Relaxed structures from a DFT study of CF2 adsorbed on fluorinated rutile SnO2(110), with 4.7 terminal F and 4.7 bridging F per nm²

They can include metastable forms and reference structures, such as a clean host or a free molecule. Learned potentials proposed many of the starting structures, and made any amorphous part.

A slab (CF26O84Sn48), relaxed in r2SCAN+rVV10 with the first 78 atoms held:
159
Lattice="11.7086 0 0 4.0184 10.9974 0 0 0 31" pbc="T T F"
F 2.622 1.834 5.001
F 5.241 3.667 5.001
F 7.865 5.499 5.001
F 10.487 7.33 5.001
F 13.108 9.16 5.001
F 4.019 10.996 5
F 7.162 0.92 5.77
F 9.783 2.751 5.77
F 12.404 4.586 5.769
F 3.317 6.419 5.77
F 5.939 8.251 5.77
F 8.559 10.085 5.769
Sn 11.705 0.003 6.897
Sn 2.618 1.837 6.897
Sn 5.239 3.67 6.898
Sn 7.86 5.502 6.898
Sn 10.481 7.336 6.897
Sn 13.102 9.168 6.897
O 9.626 0.186 7.003
O 4.697 1.655 7.011
O 12.247 2.019 7.004
O 7.318 3.487 7.01
O 3.159 3.853 7.006
O 9.939 5.321 7.011
O 5.781 5.686 7.006
O 12.559 7.154 7.012
O 8.402 7.519 7.005
O 3.473 8.987 7.01
O 11.023 9.352 7.005
O 6.094 10.82 7.011
Sn 5.851 0.004 7.1
Sn 8.472 1.837 7.101
Sn 11.093 3.67 7.098
Sn 13.714 5.503 7.1
Sn 4.627 7.336 7.1
Sn 7.248 9.169 7.099
O 7.161 0.921 8.353
O 9.782 2.755 8.352
O 12.402 4.587 8.352
O 3.316 6.42 8.352
O 5.937 8.254 8.352
O 8.558 10.087 8.352
O 11.704 0.006 8.982
O 2.617 1.838 8.983
O 5.239 3.671 8.984
O 7.86 5.503 8.984
O 10.481 7.336 8.983
O 13.102 9.17 8.983
Sn 1.308 0.92 10.277
Sn 3.929 2.753 10.277
Sn 6.55 4.586 10.278
Sn 9.171 6.419 10.278
Sn 11.792 8.252 10.277
Sn 14.413 10.085 10.277
O 9.217 0.771 10.363
Sn 7.162 0.921 10.416
O 5.106 1.071 10.364
O 11.839 2.604 10.364
Sn 9.783 2.753 10.415
O 7.727 2.903 10.363
O 2.751 4.437 10.364
Sn 12.404 4.586 10.414
O 10.348 4.736 10.364
O 5.373 6.27 10.362
Sn 3.317 6.42 10.415
O 12.969 6.569 10.362
O 7.994 8.103 10.363
Sn 5.938 8.252 10.415
O 3.882 8.402 10.363
O 10.614 9.936 10.362
Sn 8.559 10.085 10.415
O 6.503 10.235 10.362
O 11.706 0.004 11.594
O 2.618 1.837 11.595
O 5.239 3.671 11.595
O 7.86 5.504 11.595
O 10.482 7.336 11.595
O 13.102 9.169 11.594
O 7.164 0.923 12.449
O 8.556 10.085 12.448
O 9.787 2.756 12.452
O 12.4 4.586 12.454
O 3.319 6.423 12.454
O 5.934 8.25 12.452
Sn 11.702 0.001 13.615
Sn 7.864 5.505 13.616
Sn 10.481 7.337 13.631
Sn 13.101 9.17 13.631
O 9.646 0.154 13.671
O 4.679 1.681 13.662
Sn 2.63 1.847 13.664
O 12.277 1.985 13.717
O 7.286 3.524 13.708
Sn 5.226 3.662 13.664
O 3.179 3.826 13.662
O 9.921 5.355 13.677
O 5.803 5.646 13.717
O 12.536 7.189 13.686
O 8.426 7.489 13.671
O 3.447 9.015 13.676
O 11.047 9.318 13.679
O 6.072 10.862 13.708
Sn 5.851 0.004 13.758
Sn 8.471 1.84 13.762
Sn 11.097 3.671 13.778
Sn 13.713 5.505 13.764
Sn 4.625 7.333 13.778
Sn 7.246 9.171 13.761
O 7.168 0.908 15.052
O 9.768 2.762 15.055
O 12.412 4.596 15.068
O 3.305 6.416 15.068
O 5.935 8.269 15.055
O 8.569 10.075 15.052
O 2.676 1.878 15.745
O 5.181 3.629 15.746
O 7.897 5.532 15.665
O 10.482 7.343 15.698
O 13.096 9.171 15.698
O 15.684 10.978 15.664
Sn 1.277 0.926 16.841
Sn 6.555 4.617 16.842
Sn 11.797 8.245 16.947
O 5.092 1.09 17.025
O 11.816 2.58 16.97
O 7.698 2.941 17.006
O 5.403 6.283 16.97
Sn 9.178 6.432 16.96
Sn 14.399 10.083 16.959
O 6.477 10.275 17.006
O 9.23 0.739 17.061
Sn 7.166 0.922 17.125
Sn 9.765 2.771 17.141
O 2.783 4.391 17.127
O 10.326 4.784 17.053
O 12.953 6.592 17.067
O 8.02 8.08 17.062
Sn 5.928 8.275 17.141
O 3.844 8.439 17.053
O 10.639 9.9 17.061
Sn 8.556 10.082 17.125
Sn 3.942 2.734 17.213
Sn 12.407 4.571 17.153
Sn 3.33 6.411 17.153
F 11.704 0.017 18.237
F 7.849 5.509 18.237
F 2.338 1.824 18.288
F 5.348 3.929 18.289
F 10.489 7.347 18.291
F 13.09 9.166 18.291
F 7.074 0.983 19.033
F 9.759 2.758 19.042
F 5.942 8.277 19.042
F 8.53 10.19 19.033
F 12.39 4.534 19.055
F 3.37 6.415 19.055
C 4.358 2.139 19.731
F 3.623 1.389 20.447
F 5.315 2.573 20.446

A slab (F24O84Sn48), relaxed in r2SCAN+rVV10 with the first 78 atoms held:
156
Lattice="11.7086 0 0 4.0184 10.9974 0 0 0 31" pbc="T T F"
F 2.622 1.834 5.001
F 5.241 3.667 5.001
F 7.865 5.499 5.001
F 10.487 7.33 5.001
F 13.108 9.16 5.001
F 4.019 10.996 5
F 7.162 0.92 5.77
F 9.783 2.751 5.77
F 12.404 4.586 5.769
F 3.317 6.419 5.77
F 5.939 8.251 5.77
F 8.559 10.085 5.769
Sn 11.705 0.003 6.897
Sn 2.618 1.837 6.897
Sn 5.239 3.67 6.898
Sn 7.86 5.502 6.898
Sn 10.481 7.336 6.897
Sn 13.102 9.168 6.897
O 9.626 0.186 7.003
O 4.697 1.655 7.011
O 12.247 2.019 7.004
O 7.318 3.487 7.01
O 3.159 3.853 7.006
O 9.939 5.321 7.011
O 5.781 5.686 7.006
O 12.559 7.154 7.012
O 8.402 7.519 7.005
O 3.473 8.987 7.01
O 11.023 9.352 7.005
O 6.094 10.82 7.011
Sn 5.851 0.004 7.1
Sn 8.472 1.837 7.101
Sn 11.093 3.67 7.098
Sn 13.714 5.503 7.1
Sn 4.627 7.336 7.1
Sn 7.248 9.169 7.099
O 7.161 0.921 8.353
O 9.782 2.755 8.352
O 12.402 4.587 8.352
O 3.316 6.42 8.352
O 5.937 8.254 8.352
O 8.558 10.087 8.352
O 11.704 0.006 8.982
O 2.617 1.838 8.983
O 5.239 3.671 8.984
O 7.86 5.503 8.984
O 10.481 7.336 8.983
O 13.102 9.17 8.983
Sn 1.308 0.92 10.277
Sn 3.929 2.753 10.277
Sn 6.55 4.586 10.278
Sn 9.171 6.419 10.278
Sn 11.792 8.252 10.277
Sn 14.413 10.085 10.277
O 9.217 0.771 10.363
Sn 7.162 0.921 10.416
O 5.106 1.071 10.364
O 11.839 2.604 10.364
Sn 9.783 2.753 10.415
O 7.727 2.903 10.363
O 2.751 4.437 10.364
Sn 12.404 4.586 10.414
O 10.348 4.736 10.364
O 5.373 6.27 10.362
Sn 3.317 6.42 10.415
O 12.969 6.569 10.362
O 7.994 8.103 10.363
Sn 5.938 8.252 10.415
O 3.882 8.402 10.363
O 10.614 9.936 10.362
Sn 8.559 10.085 10.415
O 6.503 10.235 10.362
O 11.706 0.004 11.594
O 2.618 1.837 11.595
O 5.239 3.671 11.595
O 7.86 5.504 11.595
O 10.482 7.336 11.595
O 13.102 9.169 11.594
O 7.162 0.927 12.454
O 9.783 2.76 12.453
O 12.404 4.593 12.453
O 3.317 6.426 12.453
O 5.938 8.259 12.453
O 8.559 10.092 12.453
Sn 11.706 0.012 13.632
Sn 2.618 1.845 13.632
Sn 5.239 3.678 13.632
Sn 7.861 5.511 13.633
Sn 10.482 7.344 13.633
Sn 13.103 9.177 13.632
O 9.65 0.161 13.682
O 4.674 1.696 13.687
O 12.271 1.994 13.682
O 7.295 3.529 13.686
O 3.183 3.827 13.683
O 9.916 5.362 13.686
O 5.805 5.66 13.683
O 12.538 7.194 13.687
O 8.426 7.493 13.683
O 3.45 9.027 13.686
O 11.047 9.326 13.683
O 6.071 10.86 13.686
Sn 5.851 0.012 13.771
Sn 8.473 1.845 13.771
Sn 11.094 3.678 13.771
Sn 13.715 5.511 13.771
Sn 4.627 7.344 13.771
Sn 7.249 9.177 13.771
O 7.162 0.929 15.065
O 9.784 2.762 15.065
O 12.405 4.595 15.065
O 3.317 6.428 15.065
O 5.938 8.261 15.065
O 8.559 10.093 15.065
O 11.704 0.019 15.694
O 2.617 1.852 15.695
O 5.237 3.684 15.695
O 7.859 5.517 15.695
O 10.481 7.351 15.695
O 13.101 9.183 15.695
Sn 1.306 0.935 16.947
Sn 3.927 2.768 16.948
Sn 6.549 4.601 16.947
Sn 9.17 6.434 16.948
Sn 11.791 8.267 16.948
Sn 14.412 10.099 16.947
O 9.24 0.752 17.044
O 5.082 1.117 17.039
O 11.861 2.585 17.043
O 7.703 2.95 17.038
O 2.773 4.418 17.044
O 10.324 4.783 17.038
O 5.395 6.251 17.043
O 12.945 6.616 17.038
O 8.016 8.084 17.043
O 3.858 8.449 17.038
O 10.637 9.917 17.044
O 6.479 10.282 17.038
Sn 7.161 0.935 17.151
Sn 9.782 2.768 17.151
Sn 12.403 4.601 17.151
Sn 3.316 6.434 17.151
Sn 5.937 8.267 17.151
Sn 8.558 10.099 17.151
F 11.705 0.018 18.276
F 2.617 1.851 18.277
F 5.239 3.684 18.277
F 7.86 5.517 18.277
F 10.481 7.35 18.277
F 13.102 9.182 18.277
F 7.158 0.94 19.048
F 9.779 2.774 19.047
F 12.398 4.606 19.048
F 3.314 6.438 19.048
F 5.935 8.271 19.048
F 8.555 10.102 19.048
